Relaxed crystal structures

K2Cu2HfTe4 (C222), relaxed in r2SCAN+rVV10:
{"group": "C222", "cell": {"a": 6.093, "b": 14.413, "c": 6.092}, "sites": [["K", "4k", 0.25, 0.25, 0.2444], ["Cu", "2a", 0, 0, 0], ["Cu", "2c", 0.5, 0, 0.5], ["Hf", "2b", 0, 0.5, 0], ["Te", "8l", 0.241, 0.1063, 0.7407]]}

Tl2Cu2ThTe4 (C2/m), relaxed in r2SCAN+rVV10:
{"group": "C2/m", "cell": {"a": 15.745, "b": 4.329, "c": 8.371, "beta": 109.65}, "sites": [["Th", "2a", 0, 0, 0], ["Tl", "4i", 0.8618, 0, 0.4369], ["Cu", "4i", 0.6853, 0, 0.9966], ["Te", "4i", 0.2071, 0, 0.1919], ["Te", "4i", 0.5262, 0, 0.7532]]}

Lu2AgCuTe4 (P-4), relaxed in r2SCAN+rVV10:
{"group": "P-4", "cell": {"a": 6.901, "c": 4.591}, "sites": [["Cu", "1a", 0, 0, 0], ["Ag", "1c", 0.5, 0.5, 0], ["Lu", "2g", 0, 0.5, 0.2087], ["Te", "4h", 0.2877, 0.19, 0.2783]]}

LuCuTe2 (P2/m), relaxed in r2SCAN+rVV10:
{"group": "P2/m", "cell": {"a": 7.337, "b": 4.245, "c": 6.834, "beta": 88.17}, "sites": [["Lu", "1a", 0, 0, 0], ["Lu", "1e", 0.5, 0.5, 0], ["Te", "2m", 0.3193, 0, 0.2545], ["Te", "2n", 0.8324, 0.5, 0.261], ["Cu", "2m", 0.3488, 0, 0.6359]]}

TlLu2CuTe4 (R3m), relaxed in r2SCAN+rVV10:
{"group": "R3m", "cell": {"a": 4.296, "c": 44.846}, "sites": [["Lu", "3a", 0, 0, 0], ["Te", "3a", 0, 0, 0.7035], ["Cu", "3a", 0, 0, 0.7607], ["Te", "3a", 0, 0, 0.4439], ["Lu", "3a", 0, 0, 0.1509], ["Te", "3a", 0, 0, 0.8551], ["Tl", "3a", 0, 0, 0.5772], ["Te", "3a", 0, 0, 0.294]]}

Lu2AgCuTe4 (P3m1), relaxed in r2SCAN+rVV10:
{"group": "P3m1", "cell": {"a": 4.31, "c": 14.208}, "sites": [["Lu", "1a", 0, 0, 0], ["Te", "1b", "1/3", "2/3", 0.1148], ["Cu", "1b", "1/3", "2/3", 0.2968], ["Te", "1c", "2/3", "1/3", 0.3469], ["Lu", "1a", 0, 0, 0.4756], ["Te", "1b", "1/3", "2/3", 0.5899], ["Ag", "1b", "1/3", "2/3", 0.7806], ["Te", "1c", "2/3", "1/3", 0.8742]]}

Lu2AgCuTe4 (P2/m), relaxed in r2SCAN+rVV10:
{"group": "P2/m", "cell": {"a": 7.392, "b": 4.281, "c": 14.132, "beta": 89.47}, "sites": [["Cu", "2m", 0.35, 0, 0.0658], ["Te", "2m", 0.6868, 0, 0.1183], ["Te", "2n", 0.1653, 0.5, 0.1141], ["Lu", "2m", 0.0238, 0, 0.2495], ["Lu", "2n", 0.4983, 0.5, 0.2308], ["Te", "2n", 0.8267, 0.5, 0.3579], ["Te", "2m", 0.3611, 0, 0.3657], ["Ag", "2n", 0.831, 0.5, 0.5538]]}

Lu2AgCuTe4 (Cm), relaxed in r2SCAN+rVV10:
{"group": "Im", "cell": {"a": 7.41, "b": 4.288, "c": 14.063, "beta": 88.89}, "sites": [["Cu", "2a", 0.355, 0, 0.065], ["Ag", "2a", 0.6652, 0, 0.9408], ["Te", "2a", 0.6921, 0, 0.1333], ["Te", "2a", 0.3223, 0, 0.8739], ["Te", "2a", 0.6723, 0, 0.6204], ["Te", "2a", 0.3655, 0, 0.3731], ["Lu", "2a", 0.0233, 0, 0.2605], ["Lu", "2a", 0.9981, 0, 0.7399]]}
